Relaxed structures: Fm-3m Al(100) on I41/amd WB(112)

10 cells of Al(100) on 2 of WB(112), with [021] along [11-1]; the film is strained by −0.7% and −2.1% in the plane and +1.8% along its normal. The learned potential PET-MAD placed the film on the substrate, for up to three pairs of terminations. DFT then relaxed up to 6 Å on each side of the interface, with the rest of the substrate held and the rest of the film rigid, and the same atoms of each slab alone.

The interface (Al60B48W48), relaxed in r2SCAN+rVV10:
156
Lattice="0 8.7029 0 -8.8342 0 0 0 0 38.4" pbc="T T F"
B -5.548 1.591 7.47
B -1.131 1.591 7.47
B -8.806 5.942 7.47
B -4.389 5.942 7.47
B -6.564 0.191 7.687
B -2.147 0.191 7.687
B -7.786 4.543 7.691
B -3.369 4.543 7.691
W -7.738 2.173 7.792
W -3.321 2.173 7.792
W -6.612 6.526 7.791
W -2.194 6.526 7.791
W -5.549 3.921 8.091
W -1.132 3.921 8.091
W -8.802 8.273 8.09
W -4.384 8.273 8.09
B -7.745 0.96 9.615
B -3.327 0.96 9.615
B -6.613 5.311 9.613
B -2.196 5.311 9.613
W -5.543 1.65 9.805
W -1.126 1.65 9.805
W -8.812 6.001 9.805
W -4.395 6.001 9.805
W -7.739 3.353 10.171
W -3.322 3.353 10.171
W -6.617 7.703 10.171
W -2.2 7.703 10.171
B -5.527 4.036 10.338
B -1.11 4.036 10.338
B -8.832 8.387 10.339
B -4.415 8.387 10.339
B -5.527 0.416 11.716
B -1.11 0.416 11.716
B -8.83 4.769 11.717
B -4.413 4.769 11.717
W -7.739 1.101 11.883
W -3.322 1.101 11.883
W -6.617 5.453 11.882
W -2.2 5.453 11.882
W -5.521 2.824 12.33
W -1.104 2.824 12.33
W -4.417 7.175 12.33
W 0 7.175 12.33
B -7.73 3.49 12.505
B -3.313 3.49 12.505
B -6.626 7.841 12.505
B -2.209 7.841 12.505
B -6.626 4.224 13.839
B -2.209 4.224 13.839
B -7.73 8.576 13.839
B -3.313 8.576 13.839
W -5.521 0.549 14.023
W -1.107 0.55 14.031
W -8.832 4.899 14.038
W -4.417 4.9 14.024
W -7.743 2.28 14.493
W -3.326 2.276 14.482
W -6.615 6.633 14.482
W -2.195 6.63 14.485
B -5.53 2.953 14.65
B -1.111 2.946 14.66
B -8.826 7.3 14.665
B -4.409 7.301 14.651
B -4.417 3.679 15.986
B -0.005 3.684 16.022
B -5.527 8.033 15.992
B -1.099 8.027 16.002
W -2.214 4.346 16.164
W -6.633 4.353 16.161
W -7.73 8.698 16.186
W -3.304 8.693 16.165
W -5.537 1.722 16.598
W -1.114 1.726 16.628
W -8.821 6.074 16.644
W -4.41 6.08 16.603
B -7.743 2.411 16.809
B -3.306 2.411 16.786
B -6.632 6.762 16.791
B -2.204 6.769 16.797
B -6.632 3.132 18.149
B -2.232 3.122 18.263
W -4.432 3.8 18.26
W -0.025 3.803 18.332
B -7.732 7.492 18.302
B -3.319 7.472 18.251
W -5.521 8.158 18.28
W -1.081 8.162 18.303
W -3.35 1.137 18.627
W -2.201 5.516 18.649
W -7.747 1.19 18.723
W -6.602 5.532 18.668
B -5.535 1.829 18.864
B -1.195 1.79 18.938
B -4.372 6.117 18.887
B -8.8 6.14 18.99
Al -6.454 3.392 20.414
Al -2.413 7.681 20.592
Al -5.718 0.743 20.74
Al -0.202 2.499 20.831
Al -3.818 4.46 20.761
Al -5.14 6.899 20.778
Al -8.572 8.473 20.801
Al -1.183 5.029 20.946
Al -7.557 5.91 21.045
Al -2.916 1.742 21.056
Al -7.458 1.624 22.832
Al -4.881 2.533 22.75
Al -5.685 5.108 22.85
Al -3.062 6.054 22.828
Al -6.65 7.755 22.848
Al -3.947 8.608 22.81
Al -1.257 0.768 22.878
Al -2.165 3.438 22.892
Al -8.316 4.189 22.896
Al -0.481 6.868 22.864
Al -4.838 6.865 24.841
Al -5.703 0.78 24.873
Al -3.085 1.65 24.878
Al -0.41 2.499 24.876
Al -6.583 3.382 24.867
Al -3.936 4.262 24.862
Al -1.295 5.147 24.891
Al -7.479 6 24.864
Al -2.195 7.752 24.878
Al -8.363 8.619 24.889
Al -1.295 0.78 26.875
Al -7.479 1.651 26.875
Al -4.829 2.521 26.875
Al -2.178 3.391 26.875
Al -8.362 4.261 26.875
Al -5.712 5.132 26.875
Al -3.062 6.002 26.875
Al -0.412 6.872 26.875
Al -6.596 7.743 26.875
Al -3.945 8.613 26.875
Al -5.715 0.78 28.913
Al -3.064 1.65 28.913
Al -0.414 2.52 28.913
Al -6.598 3.39 28.913
Al -3.948 4.261 28.913
Al -1.298 5.131 28.913
Al -7.481 6.001 28.913
Al -4.831 6.872 28.913
Al -2.181 7.742 28.913
Al -8.365 8.612 28.913
Al -1.297 0.779 30.964
Al -7.481 1.649 30.964
Al -4.83 2.52 30.964
Al -2.18 3.39 30.964
Al -8.364 4.26 30.964
Al -5.714 5.131 30.964
Al -3.064 6.001 30.964
Al -0.413 6.871 30.964
Al -6.597 7.742 30.964
Al -3.947 8.612 30.964

The strained slab of Fm-3m Al(100) alone (Al60), relaxed in r2SCAN+rVV10:
60
Lattice="0 8.7029 0 -8.8342 0 0 0 0 24" pbc="T T F"
Al -5.724 0.796 7.007
Al -3.074 1.666 7.007
Al -0.423 2.536 7.007
Al -6.607 3.407 7.007
Al -3.957 4.277 7.007
Al -1.307 5.147 7.007
Al -7.491 6.017 7.007
Al -4.841 6.888 7.007
Al -2.19 7.758 7.007
Al -8.374 8.628 7.007
Al -1.307 0.796 9.011
Al -7.491 1.666 9.011
Al -4.84 2.536 9.011
Al -2.19 3.407 9.011
Al -8.374 4.277 9.011
Al -5.724 5.147 9.011
Al -3.074 6.017 9.011
Al -0.423 6.888 9.011
Al -6.607 7.758 9.011
Al -3.957 8.628 9.011
Al -5.724 0.795 11.041
Al -3.073 1.666 11.041
Al -0.423 2.536 11.041
Al -6.607 3.406 11.041
Al -3.957 4.277 11.041
Al -1.306 5.147 11.041
Al -7.49 6.017 11.041
Al -4.84 6.888 11.041
Al -2.19 7.758 11.041
Al -8.374 8.628 11.041
Al -1.306 0.796 13.018
Al -7.49 1.666 13.018
Al -4.84 2.536 13.018
Al -2.19 3.406 13.018
Al -8.374 4.277 13.018
Al -5.723 5.147 13.018
Al -3.073 6.017 13.018
Al -0.423 6.888 13.018
Al -6.607 7.758 13.018
Al -3.957 8.628 13.018
Al -5.726 0.795 15.056
Al -3.076 1.665 15.056
Al -0.425 2.536 15.056
Al -6.609 3.406 15.056
Al -3.959 4.276 15.056
Al -1.309 5.146 15.056
Al -7.493 6.017 15.056
Al -4.843 6.887 15.056
Al -2.192 7.757 15.056
Al -8.376 8.628 15.056
Al -1.308 0.795 17.107
Al -7.492 1.665 17.107
Al -4.842 2.535 17.107
Al -2.192 3.405 17.107
Al -8.376 4.276 17.107
Al -5.725 5.146 17.107
Al -3.075 6.016 17.107
Al -0.425 6.887 17.107
Al -6.609 7.757 17.107
Al -3.958 8.627 17.107
